Relaxed structures: P-62m Pt2Ge(10-10) on Fm-3m Cu(110)

3 cells of Pt2Ge(10-10) on 8 of Cu(110), with [1-213] along [1-1-4]; the film is strained by +4.6% and −3.5% in the plane and −1.0% along its normal. The learned potential PET-MAD placed the film on the substrate, for up to three pairs of terminations. DFT then relaxed up to 6 Å on each side of the interface, with the rest of the substrate held and the rest of the film rigid, and the same atoms of each slab alone.

The interface (80 Cu, 18 Ge and 36 Pt atoms), relaxed in r2SCAN+rVV10:
134
Lattice="2.5239 7.1388 0 -10.0957 0 0 0 0 35.84" pbc="T T F"
Cu -8.83 1.783 6.636
Cu -6.306 1.783 6.636
Cu -3.782 1.783 6.636
Cu -1.258 1.783 6.636
Cu -6.306 5.352 6.636
Cu -3.782 5.352 6.636
Cu -1.258 5.352 6.636
Cu 1.266 5.352 6.636
Cu -7.568 3.568 7.772
Cu -5.044 3.568 7.772
Cu -2.52 3.568 7.772
Cu 0.004 3.568 7.772
Cu -7.568 7.137 7.772
Cu -5.044 7.137 7.772
Cu -2.52 7.137 7.772
Cu 0.004 7.137 7.772
Cu -8.829 1.785 9.069
Cu -6.305 1.785 9.069
Cu -3.781 1.785 9.069
Cu -1.257 1.785 9.069
Cu -6.305 5.354 9.069
Cu -3.781 5.354 9.069
Cu -1.257 5.354 9.069
Cu 1.267 5.354 9.069
Cu -10.094 0 10.304
Cu -7.57 0 10.304
Cu -5.047 0 10.304
Cu -2.523 0 10.304
Cu -7.57 3.569 10.304
Cu -5.046 3.569 10.304
Cu -2.523 3.569 10.304
Cu 0.001 3.569 10.304
Cu -8.834 1.785 11.542
Cu -6.31 1.785 11.542
Cu -3.786 1.785 11.542
Cu -1.262 1.785 11.542
Cu -6.31 5.354 11.542
Cu -3.786 5.354 11.542
Cu -1.262 5.354 11.542
Cu 1.262 5.354 11.542
Cu -7.567 0 12.809
Cu -0.011 0.001 12.802
Cu -7.576 3.571 12.808
Cu -5.048 3.562 12.806
Cu -2.527 3.573 12.815
Cu -0.004 3.568 12.818
Cu -2.525 7.137 12.82
Cu -0.006 7.133 12.829
Cu -8.842 1.773 14.065
Cu -6.311 1.784 14.08
Cu -3.784 1.78 14.088
Cu -1.279 1.785 14.079
Cu -3.787 5.347 14.07
Cu -1.267 5.344 14.105
Cu -6.317 5.363 14.057
Cu 1.246 5.359 14.082
Cu -0.033 0.01 15.301
Cu -7.591 3.574 15.292
Cu -5.058 3.58 15.299
Cu -2.528 3.558 15.339
Cu 0.001 3.551 15.326
Cu -5.029 7.127 15.315
Cu -2.517 7.133 15.335
Cu -0.038 7.134 15.377
Cu -6.354 5.411 16.54
Cu -8.807 1.705 16.574
Cu -1.299 1.744 16.604
Cu -6.316 1.779 16.605
Cu -3.832 1.808 16.638
Cu -3.748 5.362 16.595
Cu 1.212 5.399 16.623
Cu -1.257 5.306 16.684
Cu -7.624 3.576 17.707
Cu -5.107 3.719 17.735
Cu -5.081 0.007 17.805
Cu 0.055 3.413 17.772
Cu -5.013 7.075 17.844
Cu -0.022 0.034 17.863
Cu -2.538 3.535 17.86
Cu -2.61 0.014 17.964
Ge 1.262 5.329 19.229
Pt -8.618 1.681 19.323
Pt -1.274 1.774 19.321
Pt -4.092 2.048 19.325
Pt -6.382 5.383 19.288
Pt -3.665 5.327 19.414
Ge -6.47 2.765 19.64
Pt -1.017 4.644 19.669
Ge -1.757 6.95 20.128
Pt -6.208 0.906 21.231
Pt -8.563 3.721 21.314
Ge -5.475 6.447 21.328
Pt 2.003 6.532 21.275
Ge -0.057 1.844 21.482
Pt -5.26 3.884 21.485
Ge -2.653 4.13 21.541
Pt -2.711 1.649 21.64
Pt -0.725 6.024 22.129
Pt -8.228 1.338 23.124
Pt -0.667 3.544 23.243
Pt -3.323 6.016 23.157
Ge -6.468 3.029 23.429
Ge 1.318 5.302 23.401
Ge -4.083 0.736 23.514
Pt -6.17 5.689 23.593
Pt -1.056 0.833 23.69
Pt -3.669 3.281 23.728
Pt -6.04 1.01 25.016
Pt -8.564 3.39 25.016
Pt -0.992 5.769 25.016
Ge -9.398 1.008 25.392
Ge -1.826 3.388 25.392
Ge -4.35 5.768 25.392
Pt -3.078 1.315 25.68
Pt -5.602 3.695 25.68
Pt 1.97 6.074 25.68
Pt -7.825 1.594 27.102
Pt -0.253 3.974 27.102
Pt -2.777 6.353 27.102
Ge -5.087 1.758 27.322
Ge -7.611 4.138 27.322
Ge -0.039 6.517 27.322
Pt -0.704 1.172 27.563
Pt -3.227 3.551 27.563
Pt -5.751 5.931 27.563
Pt -3.324 1.058 28.936
Pt -5.848 3.438 28.936
Pt 1.724 5.817 28.936
Ge -8.991 0.504 29.275
Pt -6.416 0.628 29.262
Ge -1.419 2.884 29.275
Pt -8.94 3.008 29.262
Ge -3.943 5.263 29.275
Pt -1.369 5.387 29.262

The strained slab of P-62m Pt2Ge(10-10) alone (18 Ge and 36 Pt atoms), relaxed in r2SCAN+rVV10:
54
Lattice="2.5239 7.1388 0 -10.0957 0 0 0 0 23.04" pbc="T T F"
Ge -3.809 0.489 6.627
Pt -1.308 0.638 6.619
Ge -6.656 3.003 6.599
Pt -5.613 5.391 6.614
Pt -3.971 3.122 6.806
Ge 0.688 5.359 6.79
Pt -2.916 5.763 6.942
Pt -8.463 0.969 7.089
Pt -1.05 3.547 7.054
Pt -5.767 1.155 8.018
Pt -8.521 3.511 8.204
Ge -0.213 1.705 8.579
Pt -7.79 6.183 8.651
Ge -5.015 6.518 8.676
Pt -2.908 1.503 8.763
Pt -5.751 3.82 8.843
Ge -2.7 4.117 8.767
Pt -0.734 5.866 8.905
Pt -8.387 1.254 10.276
Pt -3.253 6.025 10.348
Pt -0.7 3.521 10.394
Ge 1.098 5.338 10.602
Ge -4.047 0.636 10.671
Ge -6.653 2.903 10.748
Pt -1.125 0.821 10.813
Pt -3.716 3.268 10.834
Pt -6.136 5.681 10.849
Pt -6.075 0.992 12.182
Pt -8.599 3.372 12.182
Pt -1.027 5.751 12.182
Ge -9.433 0.99 12.558
Ge -1.861 3.37 12.558
Ge -4.385 5.749 12.558
Pt -3.113 1.297 12.846
Pt -5.637 3.676 12.846
Pt 1.935 6.056 12.846
Pt -7.86 1.576 14.268
Pt -0.288 3.956 14.268
Pt -2.812 6.335 14.268
Ge -5.122 1.74 14.488
Ge -7.646 4.12 14.488
Ge -0.074 6.499 14.488
Pt -0.739 1.154 14.729
Pt -3.263 3.533 14.729
Pt -5.787 5.913 14.729
Pt -3.359 1.04 16.102
Pt -5.883 3.42 16.102
Pt 1.689 5.799 16.102
Ge -9.026 0.486 16.441
Pt -6.452 0.61 16.427
Ge -1.454 2.866 16.441
Pt -8.976 2.989 16.427
Ge -3.978 5.245 16.441
Pt -1.404 5.369 16.427
